Relaxed surfaces of RbNaIn2O4 (R-3m)

Miller indices refer to the conventional cell with roughly a = 3.3 Å, c = 35.4 Å. A slab's termination, or an adsorbate's site, needn't be the most stable one. Unless it was free, the lattice is the bulk crystal's, which may come from another functional.

A (01-18) slab (6 In, 3 Na, 12 O and 3 Rb atoms), relaxed in r2SCAN:
24
Lattice="3.2944 0 0 0 14.0717 0 0 0 21.3573" pbc="T T F"
Rb 1.647 6.462 7.807
O 0 4.024 8.012
O 0 11.584 8.274
Na 1.647 13.418 8.296
O 0 1.207 8.444
In 1.647 2.696 8.366
O 0 8.743 8.447
In 1.647 10.228 8.472
O 1.647 2.544 10.571
O 1.647 10.028 10.636
In 0 1.091 10.67
Rb 0 4.816 10.679
In 0 8.542 10.687
Na 0 11.852 10.679
O 1.647 13.677 10.721
O 1.647 7.089 10.786
O 0 0.889 12.91
O 0 8.426 12.913
In 1.647 13.477 12.885
In 1.647 6.936 12.992
Na 1.647 10.287 13.061
O 0 12.12 13.083
O 0 5.608 13.345
Rb 1.647 3.171 13.551

A (01-18) slab with CO added as an adsorbate (1 C, 12 In, 6 Na, 25 O and 6 Rb atoms), relaxed in r2SCAN with the first 28 atoms held:
50
Lattice="6.5888 0 0 0 14.0717 0 0 0 21.3573" pbc="T T F"
Rb 1.647 6.462 6.557
Rb 4.942 6.462 6.557
O 0 4.024 6.762
O 3.294 4.024 6.762
O 0 11.584 7.024
O 3.294 11.584 7.024
Na 1.647 13.418 7.046
Na 4.942 13.418 7.046
In 1.647 2.696 7.116
In 4.942 2.696 7.116
O 0 1.207 7.194
O 3.294 1.207 7.194
O 0 8.743 7.197
O 3.294 8.743 7.197
In 1.647 10.228 7.222
In 4.942 10.228 7.222
O 1.647 2.544 9.321
O 4.942 2.544 9.321
In 0 1.091 9.42
In 3.294 1.091 9.42
Rb 0 4.816 9.429
Rb 3.294 4.816 9.429
O 1.647 10.028 9.386
O 4.942 10.028 9.386
Na 0 11.852 9.429
Na 3.294 11.852 9.429
O 1.647 13.677 9.471
O 4.942 13.677 9.471
In 3.286 8.548 9.431
In 6.579 8.547 9.429
O 1.632 7.095 9.539
O 4.926 7.094 9.549
O 3.224 0.803 11.605
In 1.748 13.379 11.602
In 1.602 6.983 11.738
O 3.281 8.459 11.651
O 6.572 8.465 11.655
O 0.101 12.139 11.748
O 0.308 1.318 11.764
In 4.897 6.978 11.757
Na 4.95 10.235 11.787
Na 1.659 10.255 11.803
O 3.341 11.971 11.808
In 4.876 13.372 11.757
O 6.526 5.674 12.147
Rb 4.644 3.32 12.167
O 3.219 5.681 12.158
C 6.096 0.882 12.741
Rb 1.437 3.633 13.26
O 6.071 1.496 13.813

A (01-18) slab with CO added as an adsorbate (1 C, 12 In, 6 Na, 25 O and 6 Rb atoms), relaxed in r2SCAN with the first 28 atoms held:
50
Lattice="6.5888 0 0 0 14.0717 0 0 0 21.3573" pbc="T T F"
Rb 1.647 6.462 6.557
Rb 4.942 6.462 6.557
O 0 4.024 6.762
O 3.294 4.024 6.762
O 0 11.584 7.024
O 3.294 11.584 7.024
Na 1.647 13.418 7.046
Na 4.942 13.418 7.046
In 1.647 2.696 7.116
In 4.942 2.696 7.116
O 0 1.207 7.194
O 3.294 1.207 7.194
O 0 8.743 7.197
O 3.294 8.743 7.197
In 1.647 10.228 7.222
In 4.942 10.228 7.222
O 1.647 2.544 9.321
O 4.942 2.544 9.321
In 0 1.091 9.42
In 3.294 1.091 9.42
Rb 0 4.816 9.429
Rb 3.294 4.816 9.429
O 1.647 10.028 9.386
O 4.942 10.028 9.386
Na 0 11.852 9.429
Na 3.294 11.852 9.429
O 1.647 13.677 9.471
O 4.942 13.677 9.471
In 3.294 8.531 9.422
In 6.585 8.539 9.435
O 1.647 7.08 9.523
O 4.936 7.078 9.524
O 6.54 0.855 11.629
O 6.586 8.368 11.643
In 4.902 13.568 11.609
O 3.309 1.021 11.663
In 1.638 6.892 11.727
In 4.94 6.9 11.728
O 3.288 8.376 11.651
O 3.394 12.168 11.726
In 1.788 13.622 11.757
Na 1.715 10.079 11.906
Na 4.794 10.162 11.887
O 6.268 11.844 11.975
O 3.289 5.577 12.089
O 6.581 5.565 12.088
Rb 1.628 3.222 12.349
Rb 4.938 3.216 12.371
C 0.611 12.13 12.894
O 0.858 11.348 13.797

A (01-18) slab with CO added as an adsorbate (1 C, 12 In, 6 Na, 25 O and 6 Rb atoms), relaxed in r2SCAN with the first 28 atoms held:
50
Lattice="6.5888 0 0 0 14.0717 0 0 0 21.3573" pbc="T T F"
Rb 1.647 6.462 6.557
Rb 4.942 6.462 6.557
O 0 4.024 6.762
O 3.294 4.024 6.762
O 0 11.584 7.024
O 3.294 11.584 7.024
Na 1.647 13.418 7.046
Na 4.942 13.418 7.046
In 1.647 2.696 7.116
In 4.942 2.696 7.116
O 0 1.207 7.194
O 3.294 1.207 7.194
O 0 8.743 7.197
O 3.294 8.743 7.197
In 1.647 10.228 7.222
In 4.942 10.228 7.222
O 1.647 2.544 9.321
O 4.942 2.544 9.321
In 0 1.091 9.42
In 3.294 1.091 9.42
Rb 0 4.816 9.429
Rb 3.294 4.816 9.429
O 1.647 10.028 9.386
O 4.942 10.028 9.386
Na 0 11.852 9.429
Na 3.294 11.852 9.429
O 1.647 13.677 9.471
O 4.942 13.677 9.471
In 0.01 8.542 9.439
In 3.288 8.56 9.425
O 4.946 7.104 9.529
O 1.654 7.107 9.612
In 1.648 13.457 11.629
In 4.944 13.467 11.629
O 0.002 0.864 11.66
O 3.299 0.86 11.658
In 4.893 7.045 11.713
O 6.55 8.368 11.673
O 3.297 8.54 11.662
Na 1.655 10.328 11.838
Na 4.933 10.325 11.836
O 0 12.099 11.819
O 3.296 12.106 11.822
In 1.746 7.044 11.863
O 3.397 5.662 12.02
O 6.585 5.43 12.103
Rb 1.683 2.997 12.31
Rb 4.921 3.115 12.604
C 0.187 5.401 13.458
O 0.988 6.277 13.855

A (01-18) slab with CO added as an adsorbate (1 C, 12 In, 6 Na, 25 O and 6 Rb atoms), relaxed in r2SCAN with the first 28 atoms held:
50
Lattice="6.5888 0 0 0 14.0717 0 0 0 21.3573" pbc="T T F"
Rb 1.647 6.462 6.557
Rb 4.942 6.462 6.557
O 0 4.024 6.762
O 3.294 4.024 6.762
O 0 11.584 7.024
O 3.294 11.584 7.024
Na 1.647 13.418 7.046
Na 4.942 13.418 7.046
In 1.647 2.696 7.116
In 4.942 2.696 7.116
O 0 1.207 7.194
O 3.294 1.207 7.194
O 0 8.743 7.197
O 3.294 8.743 7.197
In 1.647 10.228 7.222
In 4.942 10.228 7.222
O 1.647 2.544 9.321
O 4.942 2.544 9.321
In 0 1.091 9.42
In 3.294 1.091 9.42
Rb 0 4.816 9.429
Rb 3.294 4.816 9.429
O 1.647 10.028 9.386
O 4.942 10.028 9.386
Na 0 11.852 9.429
Na 3.294 11.852 9.429
O 1.647 13.677 9.471
O 4.942 13.677 9.471
In 0.004 8.542 9.437
In 3.296 8.53 9.42
O 1.651 7.083 9.532
O 4.945 7.086 9.53
O 0.042 0.84 11.589
O 3.291 1.024 11.669
In 1.65 6.919 11.736
In 4.951 6.92 11.735
O 0.006 8.396 11.656
O 3.305 8.406 11.653
O 3.237 12.147 11.711
In 1.737 13.587 11.671
In 4.803 13.606 11.732
Na 1.785 10.2 11.828
Na 4.862 10.209 11.784
O 0.083 11.706 11.887
O 0.007 5.588 12.094
O 3.301 5.6 12.097
Rb 4.963 3.222 12.34
Rb 1.647 3.214 12.385
C 6.332 12.49 12.893
O 0.627 12.93 13.657

A (01-18) slab with CO added as an adsorbate (1 C, 12 In, 6 Na, 25 O and 6 Rb atoms), relaxed in r2SCAN with the first 28 atoms held:
50
Lattice="6.5888 0 0 0 14.0717 0 0 0 21.3573" pbc="T T F"
Rb 1.647 6.462 6.557
Rb 4.942 6.462 6.557
O 0 4.024 6.762
O 3.294 4.024 6.762
O 0 11.584 7.024
O 3.294 11.584 7.024
Na 1.647 13.418 7.046
Na 4.942 13.418 7.046
In 1.647 2.696 7.116
In 4.942 2.696 7.116
O 0 1.207 7.194
O 3.294 1.207 7.194
O 0 8.743 7.197
O 3.294 8.743 7.197
In 1.647 10.228 7.222
In 4.942 10.228 7.222
O 1.647 2.544 9.321
O 4.942 2.544 9.321
In 0 1.091 9.42
In 3.294 1.091 9.42
Rb 0 4.816 9.429
Rb 3.294 4.816 9.429
O 1.647 10.028 9.386
O 4.942 10.028 9.386
Na 0 11.852 9.429
Na 3.294 11.852 9.429
O 1.647 13.677 9.471
O 4.942 13.677 9.471
In 0.001 8.539 9.435
In 3.294 8.54 9.436
O 1.647 7.086 9.533
O 4.942 7.086 9.53
In 1.644 13.48 11.63
In 4.945 13.483 11.634
O 0.001 0.893 11.659
O 3.293 0.887 11.658
In 1.648 6.931 11.74
In 4.942 6.929 11.737
O 3.298 8.416 11.656
O 6.587 8.417 11.657
Na 1.636 10.258 11.846
Na 4.946 10.274 11.805
O 6.587 12.125 11.835
O 3.298 12.125 11.851
O 0.001 5.602 12.093
O 3.294 5.601 12.093
Rb 1.648 3.174 12.31
Rb 4.941 3.175 12.309
C 2.404 11.166 14.272
O 2.809 11.881 15.047

A (01-18) slab (12 In, 6 Na, 24 O and 6 Rb atoms), relaxed in r2SCAN with the first 28 atoms held:
48
Lattice="6.5888 0 0 0 14.0717 0 0 0 21.3573" pbc="T T F"
Rb 1.647 6.462 6.557
Rb 4.942 6.462 6.557
O 0 4.024 6.762
O 3.294 4.024 6.762
O 0 11.584 7.024
O 3.294 11.584 7.024
Na 1.647 13.418 7.046
Na 4.942 13.418 7.046
In 1.647 2.696 7.116
In 4.942 2.696 7.116
O 0 1.207 7.194
O 3.294 1.207 7.194
O 0 8.743 7.197
O 3.294 8.743 7.197
In 1.647 10.228 7.222
In 4.942 10.228 7.222
O 1.647 2.544 9.321
O 4.942 2.544 9.321
In 0 1.091 9.42
In 3.294 1.091 9.42
Rb 0 4.816 9.429
Rb 3.294 4.816 9.429
O 1.647 10.028 9.386
O 4.942 10.028 9.386
Na 0 11.852 9.429
Na 3.294 11.852 9.429
O 1.647 13.677 9.471
O 4.942 13.677 9.471
In 0 8.541 9.438
In 3.294 8.541 9.437
O 1.647 7.088 9.535
O 4.942 7.088 9.534
In 1.647 13.472 11.633
In 4.941 13.474 11.633
O 0.001 0.887 11.659
O 3.297 0.887 11.66
In 1.648 6.932 11.742
In 4.942 6.934 11.741
O 0.001 8.423 11.662
O 3.295 8.423 11.662
Na 1.646 10.281 11.811
Na 4.94 10.283 11.81
O 3.293 12.117 11.833
O 6.587 12.117 11.834
O 0 5.605 12.093
O 3.296 5.605 12.093
Rb 1.649 3.156 12.283
Rb 4.943 3.177 12.315

A (01-18) slab (12 In, 6 Na, 24 O and 6 Rb atoms), relaxed in HSE06+D4 with the first 28 atoms held:
48
Lattice="6.5888 0 0 0 14.0717 0 0 0 21.3573" pbc="T T F"
Rb 1.647 6.462 6.557
Rb 4.942 6.462 6.557
O 0 4.024 6.762
O 3.294 4.024 6.762
O 0 11.584 7.024
O 3.294 11.584 7.024
Na 1.647 13.418 7.046
Na 4.942 13.418 7.046
In 1.647 2.696 7.116
In 4.942 2.696 7.116
O 0 1.207 7.194
O 3.294 1.207 7.194
O 0 8.743 7.197
O 3.294 8.743 7.197
In 1.647 10.228 7.222
In 4.942 10.228 7.222
O 1.647 2.544 9.321
O 4.942 2.544 9.321
In 0 1.091 9.42
In 3.294 1.091 9.42
Rb 0 4.816 9.429
Rb 3.294 4.816 9.429
O 1.647 10.028 9.386
O 4.942 10.028 9.386
Na 0 11.852 9.429
Na 3.294 11.852 9.429
O 1.647 13.677 9.471
O 4.942 13.677 9.471
In 0 8.547 9.427
In 3.294 8.547 9.427
O 1.647 7.101 9.521
O 4.942 7.101 9.521
O 0 0.879 11.645
O 3.294 0.879 11.645
O 0 8.413 11.639
O 3.294 8.413 11.639
In 1.647 13.473 11.614
In 4.942 13.473 11.614
In 1.647 6.934 11.708
In 4.942 6.934 11.708
Na 1.647 10.286 11.799
Na 4.942 10.286 11.799
O 0 12.132 11.824
O 3.294 12.132 11.824
O 0 5.618 12.063
O 3.294 5.618 12.063
Rb 1.647 3.161 12.283
Rb 4.942 3.161 12.283

A (01-18) slab with CO added as an adsorbate (1 C, 12 In, 6 Na, 25 O and 6 Rb atoms), relaxed in HSE06+D4 with the first 28 atoms held:
50
Lattice="6.5888 0 0 0 14.0717 0 0 0 21.3573" pbc="T T F"
Rb 1.647 6.462 6.557
Rb 4.942 6.462 6.557
O 0 4.024 6.762
O 3.294 4.024 6.762
O 0 11.584 7.024
O 3.294 11.584 7.024
Na 1.647 13.418 7.046
Na 4.942 13.418 7.046
In 1.647 2.696 7.116
In 4.942 2.696 7.116
O 0 1.207 7.194
O 3.294 1.207 7.194
O 0 8.743 7.197
O 3.294 8.743 7.197
In 1.647 10.228 7.222
In 4.942 10.228 7.222
O 1.647 2.544 9.321
O 4.942 2.544 9.321
In 0 1.091 9.42
In 3.294 1.091 9.42
Rb 0 4.816 9.429
Rb 3.294 4.816 9.429
O 1.647 10.028 9.386
O 4.942 10.028 9.386
Na 0 11.852 9.429
Na 3.294 11.852 9.429
O 1.647 13.677 9.471
O 4.942 13.677 9.471
In 3.284 8.554 9.42
In 6.577 8.553 9.419
O 1.629 7.106 9.523
O 4.923 7.104 9.535
O 3.224 0.789 11.581
O 3.277 8.456 11.626
O 6.57 8.466 11.628
In 1.756 13.377 11.582
O 0.306 1.317 11.747
In 1.595 6.991 11.704
In 4.889 6.985 11.724
O 0.107 12.161 11.738
In 4.878 13.374 11.731
Na 4.945 10.237 11.771
Na 1.656 10.259 11.786
O 3.345 11.983 11.798
O 3.209 5.702 12.129
O 6.516 5.7 12.118
Rb 4.573 3.311 12.163
C 6.082 0.894 12.701
Rb 1.368 3.678 13.271
O 6.041 1.507 13.769

A (01-18) slab with CO added as an adsorbate (1 C, 12 In, 6 Na, 25 O and 6 Rb atoms), relaxed in HSE06+D4 with the first 28 atoms held:
50
Lattice="6.5888 0 0 0 14.0717 0 0 0 21.3573" pbc="T T F"
Rb 1.647 6.462 6.557
Rb 4.942 6.462 6.557
O 0 4.024 6.762
O 3.294 4.024 6.762
O 0 11.584 7.024
O 3.294 11.584 7.024
Na 1.647 13.418 7.046
Na 4.942 13.418 7.046
In 1.647 2.696 7.116
In 4.942 2.696 7.116
O 0 1.207 7.194
O 3.294 1.207 7.194
O 0 8.743 7.197
O 3.294 8.743 7.197
In 1.647 10.228 7.222
In 4.942 10.228 7.222
O 1.647 2.544 9.321
O 4.942 2.544 9.321
In 0 1.091 9.42
In 3.294 1.091 9.42
Rb 0 4.816 9.429
Rb 3.294 4.816 9.429
O 1.647 10.028 9.386
O 4.942 10.028 9.386
Na 0 11.852 9.429
Na 3.294 11.852 9.429
O 1.647 13.677 9.471
O 4.942 13.677 9.471
In 3.295 8.536 9.412
In 6.585 8.545 9.427
O 1.648 7.088 9.509
O 4.938 7.087 9.511
O 6.532 0.846 11.611
O 3.303 1.014 11.647
O 0.001 8.358 11.618
O 3.291 8.371 11.627
In 4.9 13.568 11.591
In 1.64 6.891 11.693
In 4.943 6.901 11.696
O 3.402 12.181 11.71
In 1.794 13.615 11.726
Na 1.721 10.056 11.904
Na 4.789 10.168 11.876
O 6.258 11.855 11.977
O 3.291 5.59 12.06
O 6.583 5.575 12.057
Rb 1.634 3.227 12.343
Rb 4.943 3.207 12.34
C 0.619 12.141 12.86
O 0.875 11.384 13.775
